Relaxed structures: R-3m RbSmS2(0001) on Fm-3m SrS(100)

6 cells of RbSmS2(0001) on 5 of SrS(100), with [11-20] along [011]; the film is strained by +2.9% and −0.9% in the plane and −0.5% along its normal. The learned potential PET-MAD placed the film on the substrate, for up to three pairs of terminations. DFT then relaxed up to 6 Å on each side of the interface, with the rest of the substrate held and the rest of the film rigid, and the same atoms of each slab alone.

The interface (18 Rb, 66 S, 18 Sm and 30 Sr atoms), relaxed in r2SCAN+rVV10:
132
Lattice="4.2603 0 0 0 21.3013 0 0 0 53.76" pbc="T T F"
S 0.004 0.003 6.607
S 0.004 4.264 6.607
S 0.004 8.524 6.607
S 0.004 12.784 6.607
S 0.004 17.044 6.607
Sr 2.134 2.133 6.653
Sr 2.134 6.393 6.653
Sr 2.134 10.653 6.653
Sr 2.134 14.913 6.653
Sr 2.134 19.174 6.653
Sr 0.005 0.004 9.595
S 2.133 2.134 9.61
Sr 0.005 4.264 9.595
S 2.133 6.395 9.61
Sr 0.005 8.524 9.595
S 2.133 10.655 9.61
Sr 0.005 12.785 9.595
S 2.133 14.915 9.61
Sr 0.005 17.045 9.595
S 2.133 19.175 9.61
S 0 0 12.617
Sr 2.13 2.13 12.617
S 0 4.26 12.617
Sr 2.13 6.39 12.617
S 0 8.521 12.617
Sr 2.13 10.651 12.617
S 0 12.781 12.617
Sr 2.13 14.911 12.617
S 0 17.041 12.617
Sr 2.13 19.171 12.617
Sr 0 0 15.63
S 2.13 2.13 15.63
Sr 0 4.26 15.63
S 2.13 6.39 15.63
Sr 0 8.521 15.63
S 2.13 10.651 15.63
Sr 0 12.781 15.63
S 2.13 14.911 15.63
Sr 0 17.041 15.63
S 2.13 19.171 15.63
S 0.001 4.255 18.619
Sr 2.131 6.399 18.639
Sr 2.131 14.905 18.634
S 0.001 17.048 18.625
S 0.001 0 18.69
Sr 2.131 2.116 18.664
S 0.001 8.524 18.663
Sr 2.131 10.648 18.672
S 0.001 12.776 18.652
Sr 2.131 19.183 18.67
Sr 0.003 4.279 21.536
S 2.132 6.37 21.623
Sr 0.002 12.82 21.628
S 2.132 14.925 21.608
Sr 0.003 17.013 21.555
Sr 0.002 0.007 21.72
S 2.132 2.159 21.686
Sr 0.002 8.485 21.657
S 2.131 10.653 21.698
S 2.132 19.148 21.695
Rb 2.166 3.657 25.182
Rb 2.17 10.778 25.202
Rb 2.167 17.952 25.173
S 0.039 2.533 27.149
S 0.039 16.752 27.123
S 2.17 6.058 27.181
S 0.04 9.625 27.151
S 2.171 13.163 27.177
S 2.17 20.283 27.181
Sm 2.17 1.345 28.643
Sm 2.17 8.431 28.634
Sm 2.17 15.545 28.61
Sm 0.04 4.935 28.664
Sm 0.04 12.034 28.667
Sm 0.04 19.138 28.664
S 0.04 0.217 30.14
S 2.17 3.733 30.145
S 0.04 7.314 30.14
S 2.17 10.83 30.14
S 0.04 14.426 30.121
S 2.17 17.933 30.132
Rb 0.04 2.602 32.431
Rb 2.17 6.153 32.431
Rb 0.04 9.703 32.431
Rb 2.17 13.253 32.431
Rb 0.04 16.803 32.431
Rb 2.17 20.354 32.431
S 2.17 1.417 34.737
S 0.04 4.967 34.737
S 2.17 8.517 34.737
S 0.04 12.068 34.737
S 2.17 15.618 34.737
S 0.04 19.168 34.737
Sm 0.041 0.236 36.23
Sm 2.171 3.786 36.23
Sm 0.041 7.336 36.23
Sm 2.171 10.887 36.23
Sm 0.041 14.437 36.23
Sm 2.171 17.987 36.23
S 0.041 2.603 37.723
S 2.171 6.153 37.723
S 0.041 9.704 37.723
S 2.171 13.254 37.723
S 0.041 16.804 37.723
S 2.171 20.354 37.723
Rb 2.17 1.419 40.026
Rb 0.04 4.969 40.026
Rb 2.17 8.519 40.026
Rb 0.04 12.07 40.026
Rb 2.17 15.62 40.026
Rb 0.04 19.17 40.026
S 0.038 0.241 42.317
S 2.168 3.827 42.315
S 0.038 7.341 42.317
S 2.168 10.928 42.315
S 0.038 14.441 42.317
S 2.168 18.028 42.315
Sm 0.035 2.611 43.726
Sm 0.035 9.712 43.726
Sm 0.035 16.812 43.726
Sm 2.165 6.205 43.768
Sm 2.165 13.306 43.768
Sm 2.165 20.406 43.768
S 2.17 1.478 45.142
S 2.17 8.578 45.142
S 2.17 15.678 45.142
S 0.039 5 45.182
S 0.039 12.1 45.182
S 0.039 19.201 45.182
Rb 2.169 3.834 47.185
Rb 2.169 10.934 47.185
Rb 2.169 18.035 47.185

The strained slab of R-3m RbSmS2(0001) alone (18 Rb, 36 S and 18 Sm atoms), relaxed in r2SCAN+rVV10:
72
Lattice="4.2603 0 0 0 21.3013 0 0 0 35.84" pbc="T T F"
Rb 2.172 3.705 6.89
Rb 2.172 10.805 6.89
Rb 2.173 17.906 6.889
S 0.042 2.543 8.839
S 0.042 9.643 8.839
S 0.043 16.744 8.839
S 2.172 6.065 8.882
S 2.172 13.165 8.882
S 2.173 20.266 8.882
Sm 2.173 1.341 10.325
Sm 2.173 8.442 10.325
Sm 2.173 15.542 10.325
Sm 0.042 4.937 10.366
Sm 0.043 12.037 10.366
Sm 0.043 19.138 10.366
S 0.043 0.222 11.827
S 2.172 3.731 11.835
S 0.042 7.322 11.827
S 2.172 10.832 11.835
S 0.043 14.423 11.827
S 2.173 17.932 11.834
Rb 0.043 2.602 14.12
Rb 2.173 6.152 14.12
Rb 0.043 9.703 14.12
Rb 2.173 13.253 14.12
Rb 0.043 16.803 14.12
Rb 2.173 20.353 14.12
S 2.172 1.417 16.426
S 0.042 4.967 16.426
S 2.172 8.517 16.426
S 0.042 12.067 16.426
S 2.172 15.618 16.426
S 0.042 19.168 16.426
Sm 0.043 0.236 17.918
Sm 2.173 3.786 17.918
Sm 0.043 7.336 17.918
Sm 2.173 10.887 17.918
Sm 0.043 14.437 17.918
Sm 2.173 17.987 17.918
S 0.043 2.603 19.412
S 2.173 6.153 19.412
S 0.043 9.703 19.412
S 2.173 13.254 19.412
S 0.043 16.804 19.412
S 2.173 20.354 19.412
Rb 2.173 1.419 21.715
Rb 0.043 4.969 21.715
Rb 2.173 8.519 21.715
Rb 0.043 12.07 21.715
Rb 2.173 15.62 21.715
Rb 0.043 19.17 21.715
S 0.04 0.24 24.006
S 2.17 3.827 24.004
S 0.04 7.341 24.006
S 2.17 10.928 24.004
S 0.04 14.441 24.006
S 2.17 18.028 24.004
Sm 0.037 2.611 25.415
Sm 0.037 9.712 25.415
Sm 0.037 16.812 25.415
Sm 2.168 6.205 25.457
Sm 2.168 13.306 25.457
Sm 2.168 20.406 25.457
S 2.172 1.477 26.831
S 2.172 8.578 26.831
S 2.172 15.678 26.831
S 0.041 5 26.87
S 0.041 12.1 26.87
S 0.041 19.201 26.87
Rb 2.171 3.834 28.873
Rb 2.171 10.934 28.873
Rb 2.171 18.035 28.873
